Relaxed surfaces of PbHf9Zn3Pd (Cmcm)

Miller indices refer to the conventional cell with roughly a = 3.2 Å, b = 108.3 Å, c = 3.2 Å. A slab's termination, or an adsorbate's site, needn't be the most stable one. Unless it was free, the lattice is the bulk crystal's, which may come from another functional.

A (010) slab (36 Hf, 4 Pb, 4 Pd and 12 Zn atoms), relaxed in r2SCAN:
56
Lattice="4.5752 0 0 0.0077 4.5752 0 0 0 66.4333" pbc="T T F"
Pb 1.722 1.712 7.326
Pb 4.014 3.999 7.33
Hf 4.01 1.712 9.869
Hf 1.726 3.999 9.869
Hf 1.722 1.712 11.91
Hf 4.014 3.999 11.91
Zn 4.01 1.712 13.677
Zn 1.726 3.999 13.677
Hf 1.723 1.712 15.449
Hf 4.014 3.999 15.449
Hf 4.01 1.712 17.503
Hf 1.726 3.999 17.503
Zn 1.722 1.712 19.27
Zn 4.014 3.999 19.27
Hf 4.01 1.712 21.034
Hf 1.726 3.999 21.034
Hf 1.722 1.712 23.074
Hf 4.014 3.999 23.074
Pd 4.01 1.712 24.831
Pd 1.726 3.999 24.831
Hf 1.722 1.711 26.589
Hf 4.014 3.999 26.589
Hf 4.01 1.711 28.628
Hf 1.726 3.999 28.628
Zn 1.722 1.711 30.394
Zn 4.014 3.999 30.394
Hf 4.01 1.711 32.165
Hf 1.726 3.999 32.165
Hf 1.722 1.711 34.216
Hf 4.014 3.999 34.216
Zn 4.01 1.711 35.987
Zn 1.726 3.999 35.987
Hf 1.722 1.711 37.752
Hf 4.014 3.999 37.752
Hf 4.01 1.711 39.791
Hf 1.726 3.999 39.791
Pd 1.722 1.711 41.55
Pd 4.014 3.999 41.55
Hf 4.01 1.712 43.307
Hf 1.726 3.999 43.307
Hf 1.722 1.712 45.347
Hf 4.014 3.999 45.347
Zn 4.01 1.712 47.111
Zn 1.726 3.999 47.11
Hf 1.723 1.712 48.878
Hf 4.014 3.999 48.878
Hf 4.01 1.712 50.931
Hf 1.726 3.999 50.931
Zn 1.722 1.712 52.703
Zn 4.014 3.999 52.703
Hf 4.01 1.712 54.471
Hf 1.726 3.999 54.47
Hf 1.722 1.712 56.512
Hf 4.014 4 56.512
Pb 4.01 1.712 59.051
Pb 1.726 3.999 59.055

A (111) slab (90 Hf, 10 Pb, 10 Pd and 30 Zn atoms), relaxed in r2SCAN with the first 38 atoms held:
140
Lattice="4.5752 0 0 1.1419 54.6798 0 0 0 25.2242" pbc="T T F"
Hf 5.144 45.115 10.696
Zn 2.857 46.878 10.733
Hf 5.144 48.631 10.77
Hf 2.857 50.674 10.813
Pb 5.144 53.075 10.863
Pb 0.573 1.605 12.074
Hf 2.86 4.006 12.124
Hf 0.573 6.048 12.167
Zn 2.86 7.802 12.204
Hf 0.573 9.565 12.241
Hf 2.86 11.62 12.284
Zn 0.573 13.392 12.321
Hf 2.86 15.155 12.358
Hf 0.573 17.193 12.4
Pd 2.86 18.954 12.437
Hf 0.573 20.716 12.474
Hf 2.86 22.753 12.517
Zn 0.573 24.517 12.554
Hf 2.86 26.29 12.591
Hf 5.148 28.342 12.634
Zn 2.86 30.115 12.671
Hf 5.148 31.879 12.708
Hf 2.86 33.916 12.75
Pd 5.148 35.678 12.787
Hf 2.86 37.439 12.824
Hf 5.148 39.477 12.867
Zn 2.86 41.24 12.903
Hf 5.148 43.012 12.94
Hf 2.86 45.067 12.984
Zn 5.148 46.83 13.02
Hf 2.86 48.584 13.057
Hf 5.148 50.626 13.1
Pb 2.86 53.027 13.15
Pb 2.864 1.557 14.361
Hf 0.577 3.958 14.411
Hf 2.864 6 14.454
Zn 0.577 7.754 14.491
Hf 2.864 9.517 14.528
Pb 0.57 2.461 7.015
Zn 2.861 7.872 7.542
Zn 0.573 13.474 7.583
Hf 2.859 4.121 7.825
Hf 0.575 6.219 7.793
Hf 0.573 9.578 7.795
Hf 2.86 11.809 7.844
Zn 0.572 24.643 7.834
Hf 2.86 15.127 7.928
Hf 0.572 17.358 7.926
Pd 2.86 19.049 7.972
Hf 0.572 20.739 7.993
Zn 2.86 30.186 7.95
Hf 2.86 22.972 8.092
Pb 2.868 52.492 8.101
Hf 2.86 26.303 8.15
Hf 5.148 28.515 8.196
Zn 2.86 41.368 8.174
Hf 5.148 31.846 8.278
Hf 2.86 34.081 8.272
Pd 5.147 35.772 8.322
Hf 2.86 37.461 8.346
Hf 5.147 39.694 8.441
Zn 5.15 46.939 8.385
Hf 5.147 43.017 8.513
Hf 2.86 45.219 8.536
Hf 2.863 48.629 8.6
Hf 5.148 50.735 8.717
Pb 2.837 1.491 9.535
Hf 0.56 4.036 9.898
Hf 2.858 6.17 9.934
Hf 2.86 9.623 9.913
Zn 0.571 7.89 10.018
Hf 0.572 11.694 9.952
Zn 2.86 13.434 10.13
Hf 0.573 15.192 10.052
Hf 2.86 17.222 10.1
Pd 0.573 19.008 10.067
Hf 2.86 20.784 10.172
Hf 0.572 22.815 10.209
Hf 0.572 26.323 10.262
Hf 2.86 28.407 10.306
Zn 2.86 24.572 10.362
Hf 2.86 31.914 10.399
Hf 5.148 33.945 10.448
Pd 2.86 35.724 10.416
Zn 5.148 30.152 10.478
Hf 5.147 37.508 10.523
Hf 2.86 39.538 10.559
Hf 2.858 43.035 10.619
Zn 5.146 41.289 10.717
Zn 2.862 13.343 14.507
Hf 0.575 11.596 14.605
Hf 0.573 15.094 14.665
Hf 2.861 17.124 14.701
Zn 2.861 24.48 14.746
Pd 0.573 18.908 14.808
Hf 2.861 20.687 14.776
Hf 0.573 22.718 14.825
Hf 0.573 26.225 14.919
Zn 5.148 30.06 14.862
Hf 2.861 28.309 14.962
Hf 2.861 31.817 15.015
Hf 5.148 33.848 15.052
Hf 5.148 37.41 15.124
Zn 5.149 41.198 15.094
Pd 2.86 35.624 15.158
Hf 2.861 39.44 15.172
Zn 2.863 46.742 15.206
Hf 2.861 42.938 15.272
Hf 5.148 45.009 15.311
Hf 5.15 48.462 15.29
Hf 2.873 50.596 15.326
Pb 5.172 53.141 15.69
Hf 2.86 3.897 16.507
Hf 0.57 6.003 16.624
Hf 0.574 9.413 16.688
Hf 2.862 11.615 16.712
Zn 2.859 7.693 16.839
Hf 2.861 14.938 16.783
Hf 0.574 17.171 16.879
Pd 2.861 18.86 16.902
Hf 2.861 22.786 16.947
Hf 0.573 20.551 16.952
Hf 2.861 26.117 17.028
Pb 0.565 2.14 17.123
Zn 0.574 13.263 17.05
Hf 5.148 28.329 17.074
Hf 5.148 31.66 17.132
Hf 2.861 33.893 17.231
Zn 0.573 24.446 17.274
Pd 5.148 35.583 17.252
Hf 2.861 37.274 17.298
Hf 5.148 39.505 17.297
Zn 2.861 29.989 17.39
Hf 5.148 42.823 17.381
Hf 2.86 45.054 17.429
Hf 2.859 48.413 17.431
Hf 5.15 50.511 17.4
Zn 2.86 41.158 17.641
Zn 5.148 46.76 17.682
Pb 2.863 52.171 18.209

A (131) slab (90 Hf, 10 Pb, 10 Pd and 30 Zn atoms), relaxed in r2SCAN with the first 56 atoms held:
140
Lattice="4.5752 0 0 -1.1496 54.7755 0 0 0 27.3544" pbc="T T F"
Hf 2.849 28.698 11.458
Zn 0.561 30.469 11.569
Hf 2.849 32.229 11.68
Hf 0.561 34.263 11.808
Pd 2.849 36.022 11.918
Hf 0.561 37.78 12.028
Pb 0.565 1.865 12.066
Hf 2.853 4.261 12.217
Hf 2.849 39.814 12.156
Hf 0.565 6.301 12.345
Zn 0.561 41.574 12.267
Hf 2.849 43.343 12.378
Zn 2.853 8.051 12.454
Hf 0.561 45.395 12.506
Hf 0.565 9.811 12.565
Zn 2.849 47.154 12.617
Hf 2.853 11.862 12.694
Hf 0.561 48.905 12.727
Zn 0.565 13.631 12.805
Hf 2.853 15.392 12.915
Hf 2.849 50.944 12.855
Hf 0.565 17.426 13.043
Pb 0.561 53.34 13.005
Pd 2.853 19.184 13.153
Hf 0.565 20.943 13.264
Hf 2.853 22.976 13.391
Zn 0.565 24.737 13.502
Hf 2.853 26.507 13.613
Hf 0.565 28.555 13.741
Zn 2.853 30.325 13.853
Hf 0.565 32.086 13.963
Hf 2.853 34.119 14.091
Pd 0.565 35.878 14.201
Pb 2.857 1.722 14.349
Hf 2.853 37.637 14.311
Hf 0.565 39.67 14.439
Hf 0.569 4.118 14.5
Zn 2.853 41.431 14.55
Hf 2.857 6.157 14.628
Zn 0.569 7.908 14.738
Hf 0.565 43.2 14.661
Hf 2.857 9.667 14.848
Hf 2.853 45.251 14.789
Zn 0.565 47.011 14.9
Hf 0.569 11.719 14.977
Hf 2.853 48.762 15.01
Zn 2.857 13.488 15.088
Hf 0.565 50.801 15.138
Hf 0.569 15.248 15.198
Hf 2.857 17.282 15.326
Pb 2.853 53.197 15.288
Pd 0.569 19.04 15.436
Hf 2.857 20.799 15.547
Hf 0.569 22.833 15.674
Zn 2.857 24.593 15.785
Hf 0.569 26.364 15.896
Pb 0.572 2.925 7.083
Zn 2.857 8.314 7.805
Hf 2.859 4.524 7.957
Hf 0.571 6.637 7.981
Hf 0.568 10.006 8.127
Zn 0.567 13.908 8.079
Hf 2.855 12.232 8.265
Hf 2.854 15.546 8.488
Hf 0.566 17.775 8.579
Pd 2.853 19.465 8.697
Hf 0.565 21.155 8.787
Zn 0.564 25.067 8.784
Hf 2.852 23.381 8.98
Hf 2.851 26.696 9.192
Zn 2.85 30.589 9.202
Hf 0.562 28.886 9.307
Hf 0.562 32.284 9.524
Pb 2.873 1.832 9.598
Hf 2.849 34.493 9.651
Pd 0.562 36.16 9.735
Hf 2.849 37.821 9.86
Zn 2.849 41.749 9.891
Hf 0.568 4.402 10.011
Hf 0.562 40.028 10.008
Hf 2.856 6.518 10.119
Hf 2.855 9.968 10.246
Hf 0.562 43.413 10.22
Pb 2.858 52.862 10.17
Zn 0.568 8.227 10.271
Zn 0.562 47.31 10.271
Hf 0.567 12.035 10.367
Hf 2.85 45.592 10.353
Zn 2.854 13.764 10.62
Hf 0.567 15.522 10.613
Hf 2.852 48.995 10.561
Hf 2.854 17.548 10.744
Pd 0.568 19.338 10.784
Hf 0.562 51.097 10.767
Hf 2.853 21.108 10.966
Hf 0.565 23.137 11.086
Zn 2.852 24.876 11.323
Hf 0.564 26.626 11.298
Zn 0.566 30.186 16.031
Hf 2.854 28.436 16.057
Hf 2.853 31.926 16.268
Hf 0.565 33.954 16.388
Hf 2.856 3.965 16.588
Pd 2.849 35.724 16.57
Hf 0.564 37.514 16.61
Hf 2.851 39.54 16.742
Zn 0.563 41.298 16.735
Hf 0.566 6.067 16.794
Hf 0.568 9.47 17.001
Hf 2.851 43.027 16.987
Zn 2.855 7.752 17.084
Hf 2.856 11.649 17.134
Hf 0.563 45.094 17.109
Zn 2.85 46.835 17.083
Pb 0.56 2.2 17.184
Hf 0.562 48.544 17.236
Hf 2.856 15.034 17.347
Hf 2.85 50.66 17.343
Zn 0.569 13.313 17.464
Hf 0.569 17.241 17.494
Pd 2.856 18.902 17.62
Hf 0.569 20.569 17.704
Hf 2.856 22.778 17.831
Pb 0.545 53.23 17.757
Hf 2.856 26.177 18.047
Zn 0.568 24.473 18.152
Hf 0.567 28.366 18.163
Hf 0.566 31.681 18.374
Zn 2.854 29.995 18.57
Hf 2.852 33.907 18.567
Pd 0.564 35.597 18.658
Hf 2.851 37.287 18.776
Hf 0.564 39.516 18.867
Hf 0.563 42.83 19.09
Hf 2.85 45.056 19.228
Zn 2.851 41.154 19.275
Hf 2.847 48.425 19.373
Hf 0.559 50.538 19.398
Zn 0.561 46.748 19.55
Pb 2.846 52.137 20.272

A (151) slab (90 Hf, 10 Pb, 10 Pd and 30 Zn atoms), relaxed in r2SCAN with the first 76 atoms held:
140
Lattice="4.5752 0 0 1.1341 54.9662 0 0 0 29.452" pbc="T T F"
Hf 2.841 21.751 11.764
Hf 5.125 44.168 11.809
Hf 0.554 23.777 11.976
Hf 2.837 46.213 12.023
Pb 0.557 2.501 12.05
Zn 2.841 25.531 12.16
Zn 5.125 47.966 12.206
Hf 2.845 4.889 12.3
Hf 5.129 27.296 12.344
Hf 2.837 49.711 12.389
Hf 0.557 6.921 12.513
Hf 2.841 29.337 12.558
Hf 5.125 51.743 12.602
Zn 2.845 8.666 12.695
Zn 5.129 31.101 12.742
Hf 0.557 10.419 12.879
Hf 2.841 32.855 12.926
Pb 2.837 54.131 12.851
Hf 2.845 12.464 13.093
Hf 5.129 34.882 13.138
Zn 0.557 14.227 13.277
Pd 2.841 36.634 13.321
Hf 2.845 15.981 13.46
Hf 5.129 38.387 13.504
Hf 0.557 18.008 13.673
Hf 2.841 40.413 13.716
Pd 2.845 19.76 13.856
Zn 5.129 42.168 13.9
Hf 0.557 21.513 14.039
Hf 2.841 43.93 14.084
Pb 2.849 2.263 14.325
Hf 2.845 23.539 14.251
Hf 5.129 45.975 14.298
Zn 0.557 25.293 14.435
Zn 2.841 47.728 14.482
Hf 0.561 4.651 14.575
Hf 2.845 27.058 14.619
Hf 5.129 49.473 14.664
Hf 2.849 6.683 14.788
Hf 5.133 29.099 14.833
Hf 2.841 51.505 14.877
Zn 0.561 8.428 14.97
Zn 2.845 30.863 15.017
Pb 5.129 53.893 15.127
Hf 2.849 10.181 15.154
Hf 5.133 32.617 15.201
Hf 0.561 12.226 15.368
Hf 2.845 34.644 15.413
Zn 2.849 13.989 15.552
Pd 5.133 36.396 15.596
Hf 0.561 15.743 15.736
Hf 2.845 38.149 15.78
Hf 2.849 17.77 15.948
Hf 5.133 40.175 15.992
Pd 0.561 19.522 16.131
Zn 2.845 41.93 16.175
Hf 2.849 21.275 16.314
Hf 5.133 43.692 16.359
Hf 0.561 23.301 16.526
Pb 0.565 2.025 16.601
Hf 2.845 45.737 16.573
Zn 2.849 25.055 16.71
Zn 5.133 47.49 16.757
Hf 2.853 4.413 16.85
Hf 0.561 26.82 16.894
Hf 2.845 49.235 16.939
Hf 0.565 6.445 17.063
Hf 2.849 28.861 17.108
Zn 2.853 8.19 17.246
Hf 5.133 51.267 17.152
Zn 5.136 30.625 17.292
Hf 0.565 9.943 17.429
Pb 2.845 53.655 17.402
Hf 2.849 32.379 17.476
Hf 2.853 11.988 17.643
Hf 5.136 34.406 17.688
Pb 0.56 3.836 7.082
Hf 2.846 5.372 8.031
Zn 2.846 9.129 8.051
Hf 0.56 7.468 8.17
Hf 0.558 10.799 8.45
Zn 0.557 14.699 8.569
Hf 2.845 13.017 8.682
Hf 2.845 16.313 9.042
Hf 0.556 18.531 9.221
Pd 2.842 20.217 9.41
Pb 2.85 2.635 9.636
Hf 0.554 21.884 9.59
Hf 2.841 24.084 9.84
Zn 0.554 25.807 9.798
Hf 0.559 5.122 10.097
Hf 2.841 27.46 10.193
Hf 2.846 7.242 10.303
Hf 5.129 29.623 10.419
Zn 2.841 31.321 10.377
Zn 0.558 8.937 10.527
Hf 2.846 10.671 10.566
Hf 0.558 12.731 10.775
Hf 5.129 33.002 10.773
Hf 2.841 35.204 10.993
Zn 2.845 14.449 11.1
Pd 5.128 36.862 11.146
Hf 0.557 16.203 11.168
Hf 2.841 38.52 11.338
Hf 2.844 18.218 11.379
Pd 0.554 19.984 11.5
Hf 5.128 40.729 11.579
Zn 2.839 42.47 11.552
Zn 0.564 13.686 17.9
Hf 2.85 15.427 17.873
Pd 2.848 36.173 17.952
Hf 0.562 17.636 18.114
Hf 5.134 37.938 18.073
Pd 2.849 19.294 18.306
Hf 2.845 39.953 18.284
Zn 5.133 41.707 18.352
Hf 0.561 20.952 18.459
Hf 2.849 23.155 18.679
Hf 2.845 43.426 18.677
Hf 5.132 45.485 18.886
Zn 2.844 47.219 18.925
Hf 2.849 26.533 19.033
Zn 0.561 24.835 19.075
Hf 5.132 48.914 19.149
Hf 5.136 28.697 19.259
Hf 2.843 51.034 19.355
Hf 5.136 32.073 19.612
Zn 2.849 30.35 19.654
Pb 5.127 53.521 19.816
Hf 2.848 34.272 19.862
Pd 5.135 35.939 20.042
Hf 2.846 37.626 20.231
Hf 5.133 39.843 20.41
Hf 5.132 43.14 20.77
Zn 2.845 41.457 20.883
Hf 2.844 45.357 21.002
Hf 2.843 48.688 21.282
Zn 5.132 47.027 21.401
Hf 5.131 50.784 21.421
Pb 2.843 52.32 22.37

A (131) slab (90 Hf, 10 Pb, 10 Pd and 30 Zn atoms), relaxed in r2SCAN with the first 50 atoms held:
140
Lattice="4.5752 0 0 -1.1496 54.7755 0 0 0 26.2869" pbc="T T F"
Zn 0.565 13.631 11.129
Hf 0.561 48.905 11.051
Hf 2.853 15.392 11.24
Hf 2.849 50.944 11.179
Pb 0.561 53.34 11.33
Hf 0.565 17.426 11.368
Pd 2.853 19.184 11.478
Hf 0.565 20.943 11.588
Hf 2.853 22.976 11.716
Zn 0.565 24.737 11.827
Hf 2.853 26.507 11.938
Hf 0.565 28.555 12.066
Zn 2.853 30.325 12.177
Hf 0.565 32.086 12.288
Hf 2.853 34.119 12.415
Pd 0.565 35.878 12.526
Hf 2.853 37.637 12.636
Pb 2.857 1.722 12.674
Hf 0.569 4.118 12.824
Hf 0.565 39.67 12.764
Zn 2.853 41.431 12.874
Hf 2.857 6.157 12.952
Hf 0.565 43.2 12.985
Zn 0.569 7.908 13.062
Hf 2.853 45.251 13.114
Hf 2.857 9.667 13.173
Zn 0.565 47.011 13.225
Hf 0.569 11.719 13.302
Hf 2.853 48.762 13.334
Zn 2.857 13.488 13.413
Hf 0.569 15.248 13.523
Hf 0.565 50.801 13.462
Pb 2.853 53.197 13.613
Hf 2.857 17.282 13.651
Pd 0.569 19.04 13.761
Hf 2.857 20.799 13.871
Hf 0.569 22.833 13.999
Zn 2.857 24.593 14.11
Hf 0.569 26.364 14.221
Hf 2.857 28.412 14.349
Zn 0.569 30.182 14.46
Hf 2.857 31.943 14.571
Hf 0.569 33.976 14.699
Pd 2.857 35.735 14.809
Hf 0.569 37.493 14.919
Pb 0.573 1.578 14.957
Hf 2.857 39.527 15.047
Hf 2.86 3.975 15.107
Hf 0.573 6.014 15.235
Zn 0.569 41.287 15.157
Zn 2.852 30.636 7.514
Pb 2.853 2.784 7.657
Hf 0.565 29.064 7.701
Hf 0.565 32.243 7.883
Hf 2.852 34.462 7.976
Pd 0.565 36.164 8.08
Zn 2.853 41.753 8.149
Hf 2.852 37.847 8.163
Hf 0.565 40.074 8.349
Zn 0.569 8.166 8.396
Hf 0.567 4.409 8.534
Hf 0.565 43.387 8.546
Hf 2.858 6.506 8.588
Zn 0.568 47.321 8.576
Pb 2.861 52.869 8.552
Hf 2.856 9.853 8.725
Zn 2.854 13.782 8.71
Hf 2.853 45.604 8.683
Hf 0.567 12.074 8.837
Hf 2.856 48.964 8.912
Hf 0.566 15.447 9.082
Hf 0.566 51.079 9.082
Hf 2.853 17.65 9.21
Pd 0.565 19.314 9.291
Hf 2.853 20.979 9.422
Zn 2.853 24.908 9.545
Hf 0.565 23.164 9.572
Hf 0.565 26.674 9.646
Hf 2.853 28.671 9.717
Zn 0.565 30.457 10.018
Hf 2.852 32.217 10.016
Pb 0.545 1.711 10.134
Hf 0.565 34.236 10.13
Pd 2.852 36.047 10.172
Hf 0.565 37.804 10.34
Hf 2.852 39.831 10.458
Hf 2.844 4.24 10.602
Hf 0.567 6.371 10.724
Zn 0.565 41.573 10.69
Hf 2.852 43.321 10.659
Hf 0.568 9.822 10.844
Hf 0.565 45.391 10.796
Zn 2.854 8.086 10.882
Hf 2.854 11.884 10.963
Zn 2.85 47.133 11.021
Zn 2.859 7.785 15.265
Hf 2.855 43.034 15.324
Hf 0.566 45.096 15.443
Zn 2.856 46.832 15.405
Hf 0.57 9.528 15.491
Hf 2.857 11.597 15.628
Zn 0.569 13.345 15.597
Hf 0.568 48.547 15.562
Hf 2.866 50.679 15.685
Hf 2.857 15.088 15.829
Hf 0.569 17.115 15.947
Pd 2.857 18.871 16.115
Hf 0.57 20.683 16.157
Pb 0.589 53.208 16.153
Hf 2.857 22.702 16.271
Zn 0.569 24.462 16.269
Hf 2.857 26.248 16.57
Hf 0.569 28.245 16.641
Zn 2.857 30.011 16.742
Hf 0.569 31.754 16.715
Hf 2.857 33.94 16.865
Pd 0.569 35.605 16.996
Hf 2.857 37.268 17.077
Hf 0.568 3.84 17.205
Hf 0.568 39.472 17.205
Hf 2.854 5.955 17.375
Hf 0.567 42.845 17.449
Hf 2.856 9.314 17.603
Zn 2.855 41.137 17.577
Hf 2.853 45.066 17.562
Pb 2.848 2.05 17.735
Zn 0.566 7.598 17.711
Hf 0.569 11.532 17.741
Hf 2.851 48.413 17.699
Hf 0.567 50.51 17.753
Hf 0.569 14.845 17.938
Zn 0.566 46.753 17.891
Zn 2.857 13.166 18.138
Hf 2.857 17.071 18.124
Pd 0.569 18.754 18.207
Hf 2.857 20.457 18.311
Hf 0.57 22.675 18.404
Hf 0.569 25.855 18.586
Pb 2.856 52.135 18.63
Zn 2.857 24.283 18.773

A (171) slab (90 Hf, 10 Pb, 10 Pd and 30 Zn atoms), relaxed in r2SCAN with the first 90 atoms held:
140
Lattice="4.5752 0 0 -1.1573 55.2511 0 0 0 31.1591" pbc="T T F"
Hf 0.542 34.13 11.888
Pb 0.55 3.506 12.027
Hf 2.833 19.265 12.023
Hf 2.83 36.146 12.183
Pd 0.546 21.008 12.278
Hf 2.837 5.882 12.375
Pd 0.542 37.89 12.439
Hf 2.833 22.751 12.533
Pb 1.695 0.14 12.69
Hf 0.55 7.904 12.671
Hf 2.83 39.633 12.694
Hf 0.546 24.767 12.829
Zn 2.837 9.639 12.925
Hf 0.542 41.649 12.989
Zn 2.833 26.513 13.084
Hf 0.55 11.384 13.181
Zn 2.83 43.395 13.245
Hf 0.546 28.268 13.341
Hf 2.837 13.418 13.478
Hf 0.542 45.148 13.502
Hf 2.833 30.298 13.639
Zn 0.55 15.172 13.735
Hf 2.83 47.182 13.8
Zn 0.546 32.053 13.896
Hf 2.837 16.917 13.991
Zn 0.542 48.927 14.055
Hf 2.833 33.799 14.151
Pb 2.841 3.175 14.29
Hf 0.55 18.933 14.286
Hf 2.83 50.662 14.309
Hf 0.546 35.815 14.447
Pd 2.837 20.676 14.542
Hf 0.554 5.551 14.638
Hf 0.542 52.684 14.605
Pd 2.833 37.558 14.702
Hf 0.55 22.42 14.797
Hf 2.841 7.572 14.934
Hf 0.546 39.302 14.957
Pb 2.83 55.06 14.953
Hf 2.837 24.436 15.092
Zn 0.554 9.308 15.189
Zn 0.55 26.181 15.348
Hf 2.833 41.318 15.253
Hf 2.841 11.052 15.444
Zn 0.546 43.063 15.508
Hf 2.837 27.936 15.605
Hf 0.554 13.086 15.742
Hf 2.833 44.817 15.765
Hf 0.55 29.967 15.902
Zn 2.841 14.84 15.999
Hf 0.546 46.851 16.063
Zn 2.837 31.722 16.159
Hf 0.554 16.585 16.254
Zn 2.833 48.595 16.318
Hf 0.55 33.467 16.415
Hf 2.841 18.602 16.55
Pb 0.557 2.843 16.554
Hf 0.546 50.331 16.573
Hf 2.837 35.483 16.71
Pd 0.554 20.345 16.805
Hf 2.845 5.219 16.902
Hf 2.833 52.352 16.869
Pd 0.55 37.227 16.966
Hf 2.841 22.088 17.06
Hf 0.557 7.241 17.198
Hf 2.837 38.97 17.221
Pb 0.546 54.728 17.217
Hf 0.554 24.104 17.356
Zn 2.845 8.976 17.452
Hf 0.55 40.986 17.516
Zn 2.841 25.85 17.611
Hf 0.557 10.721 17.707
Zn 2.837 42.732 17.772
Hf 0.554 27.605 17.868
Hf 2.845 12.755 18.005
Hf 0.55 44.485 18.029
Hf 2.841 29.635 18.166
Zn 0.557 14.509 18.262
Hf 2.837 46.519 18.326
Zn 0.554 31.39 18.423
Hf 2.845 16.254 18.518
Zn 0.55 48.264 18.582
Hf 2.841 33.136 18.678
Hf 0.557 18.27 18.813
Hf 2.837 49.999 18.836
Hf 0.554 35.152 18.974
Pd 2.845 20.013 19.068
Hf 0.55 52.021 19.132
Pd 2.841 36.895 19.229
Hf 0.557 21.757 19.324
Pb 0.554 5.046 7.117
Hf 2.84 6.552 8.121
Zn 2.839 10.293 8.301
Hf 0.554 8.633 8.356
Hf 0.551 11.948 8.772
Hf 2.837 14.155 9.096
Zn 0.549 15.846 9.071
Pb 2.838 3.746 9.602
Hf 2.835 17.454 9.607
Hf 0.547 19.662 9.891
Pd 2.834 21.323 10.117
Hf 0.549 6.199 10.181
Hf 0.546 22.967 10.378
Hf 2.839 8.315 10.474
Hf 2.833 25.157 10.707
Zn 0.546 26.882 10.736
Zn 0.551 10.001 10.772
Hf 2.838 11.731 10.879
Hf 0.549 13.777 11.175
Hf 2.833 28.521 11.2
Hf 0.545 30.683 11.516
Zn 2.836 15.486 11.566
Zn 2.831 32.417 11.579
Hf 0.548 17.245 11.716
Hf 2.842 23.897 19.51
Hf 0.551 38.666 19.495
Pb 2.838 54.47 19.658
Hf 2.838 40.672 19.796
Zn 0.551 42.418 19.939
Zn 0.555 25.527 19.978
Hf 2.842 27.239 19.995
Hf 0.554 29.391 20.31
Hf 2.838 44.122 20.321
Hf 0.549 46.182 20.63
Zn 2.837 47.905 20.722
Zn 2.841 31.02 20.775
Hf 0.553 32.746 20.8
Hf 2.841 34.939 21.128
Hf 0.549 49.589 21.059
Pd 0.552 36.589 21.385
Hf 2.837 51.606 21.421
Hf 2.839 38.248 21.616
Hf 0.551 40.463 21.913
Pb 0.549 53.844 21.911
Zn 2.838 42.066 22.443
Hf 0.55 43.751 22.408
Hf 2.837 45.93 22.721
Hf 2.837 49.199 23.164
Zn 0.549 47.515 23.258
Hf 0.55 51.293 23.451
